Relaxed crystal structures

CaLa2B2N4 (Immm), relaxed in r2SCAN:
{"group": "Immm", "cell": {"a": 3.615, "b": 6.403, "c": 10.925}, "sites": [["Ca", "2c", 0.5, 0.5, 0], ["La", "4j", 0.5, 0, 0.2005], ["B", "4g", 0, 0.163, 0], ["N", "8l", 0, 0.254, 0.1188]]}

Mg3ScBN4 (Cmcm), relaxed in r2SCAN:
{"group": "Cmcm", "cell": {"a": 4.383, "b": 20.464, "c": 4.404}, "sites": [["Sc", "4c", 0, 0.0512, 0.25], ["Mg", "4c", 0, 0.4535, 0.25], ["Mg", "4c", 0, 0.6584, 0.25], ["Mg", "4c", 0, 0.8442, 0.25], ["B", "4c", 0, 0.2443, 0.25], ["N", "4c", 0, 0.1785, 0.25], ["N", "4c", 0, 0.3097, 0.25], ["N", "4c", 0, 0.5611, 0.25], ["N", "4c", 0, 0.9449, 0.25]]}

CaMg2BN3 (P4/mmm), relaxed in PBE:
{"group": "P4/mmm", "cell": {"a": 3.344, "c": 7.846}, "sites": [["Ca", "1a", 0, 0, 0], ["Mg", "2h", 0.5, 0.5, 0.2605], ["B", "1b", 0, 0, 0.5], ["N", "1c", 0.5, 0.5, 0], ["N", "2g", 0, 0, 0.3272]]}

Mg2MnBN3 (P4/mmm), relaxed in r2SCAN:
{"group": "P4/mmm", "cell": {"a": 3.08, "c": 7.897}, "sites": [["Mn", "1a", 0, 0, 0], ["Mg", "2h", 0.5, 0.5, 0.2642], ["B", "1b", 0, 0, 0.5], ["N", "1c", 0.5, 0.5, 0], ["N", "2g", 0, 0, 0.3293]]}

Mg3GaBN4 (P2/m), relaxed in PBE:
{"group": "P2/m", "cell": {"a": 6.059, "b": 3.436, "c": 10.883, "beta": 100.61}, "sites": [["B", "1a", 0, 0, 0], ["B", "1e", 0.5, 0.5, 0], ["N", "2m", 0.042, 0, 0.1254], ["Mg", "2m", 0.7357, 0, 0.1898], ["N", "2m", 0.8095, 0, 0.3852], ["Ga", "2m", 0.1358, 0, 0.4137], ["N", "2n", 0.5423, 0.5, 0.1261], ["Mg", "2n", 0.2284, 0.5, 0.1878], ["N", "2n", 0.2862, 0.5, 0.3827], ["Mg", "2n", 0.6367, 0.5, 0.4067]]}

Mg3AlBN4 (P2/m), relaxed in PBE:
{"group": "P2/m", "cell": {"a": 6.024, "b": 3.398, "c": 10.761, "beta": 100.52}, "sites": [["B", "1a", 0, 0, 0], ["B", "1e", 0.5, 0.5, 0], ["N", "2m", 0.0426, 0, 0.1265], ["Mg", "2m", 0.7394, 0, 0.193], ["N", "2m", 0.8168, 0, 0.3907], ["Al", "2m", 0.1371, 0, 0.4195], ["N", "2n", 0.5433, 0.5, 0.1276], ["Mg", "2n", 0.228, 0.5, 0.19], ["N", "2n", 0.2762, 0.5, 0.3857], ["Mg", "2n", 0.6309, 0.5, 0.4045]]}

Mg3AlBN4 (P2/m), relaxed in r2SCAN:
{"group": "P2/m", "cell": {"a": 5.976, "b": 3.37, "c": 10.672, "beta": 100.48}, "sites": [["B", "1a", 0, 0, 0], ["B", "1e", 0.5, 0.5, 0], ["N", "2m", 0.0433, 0, 0.1267], ["Mg", "2m", 0.74, 0, 0.1933], ["N", "2m", 0.817, 0, 0.3908], ["Al", "2m", 0.1375, 0, 0.4198], ["N", "2n", 0.5439, 0.5, 0.1278], ["Mg", "2n", 0.2285, 0.5, 0.1904], ["N", "2n", 0.2763, 0.5, 0.386], ["Mg", "2n", 0.6309, 0.5, 0.4044]]}
